Computed properties of PbSn4Se5 (R-3m)

PbSn4Se5 was modelled from PbSn4Te5 (R-3m; itself a constructed crystal) by replacing Te by Se.

VASP relaxed the cell in r2SCAN, with PBE PAW potentials (Se, Sn_d, Pb_d), a 450 eV cutoff, Gaussian smearing of 0.02 eV. A copy was also relaxed with PBEsol (VASP), the machine-learned potential PET-MAD-S 1.6 and TM (VASP).

Computing times, on virtual CPUs of a shared AMD EPYC server
Method | k-points | One run
r2SCAN (VASP) | 7×7×7 | 3.6 min on 6 CPUs
PBEsol (VASP) | 7×7×7 | 4.4 min on 2 CPUs
TM (VASP) | 7×7×7 | 3.5 min on 8 CPUs
PET-MAD-S 1.6 | n/a | under 1 s on 1 CPU
One run is the wall time to compute the 10-atom cell from scratch, at fixed geometry with those k-points, plus any analysis of its bands, orbitals and charges, which differs between methods.

TM is Tao and Mo's meta-GGA, which comes from an expansion of the density matrix.

The crystal is trigonal (R-3m). Its primitive cell in POSCAR format:
PbSn4Se5
1.0
2.1389 3.7047 0
-2.1389 3.7047 0
0 -2.4698 17.4793
Sn Se Pb
4 5 1
Direct
0.1996 0.1996 0.5989
0.8004 0.8004 0.4011
0.4011 0.4011 0.2033
0.5989 0.5989 0.7967
0.5 0.5 0.5
0.1008 0.1008 0.3024
0.8992 0.8992 0.6976
0.2983 0.2983 0.8949
0.7017 0.7017 0.1051
0 0 0

Sn has 6 Se at 3.01 to 3.02 Å; Pb has 6 Se at 3.08 Å.

Method | Formation energy (eV/atom) | Volume per atom (Å³) | Bulk modulus (GPa)
r2SCAN | −0.462 | 27.70 | n/a
PBEsol | −0.466 | 26.73 | n/a
PET-MAD-S 1.6 | −0.471 | 27.88 | 49
TM | −0.474 | 26.91 | n/a

It has no band gap in r2SCAN.

At 0 K, PET-MAD-S 1.6 finds a vibration that is very soft or unstable.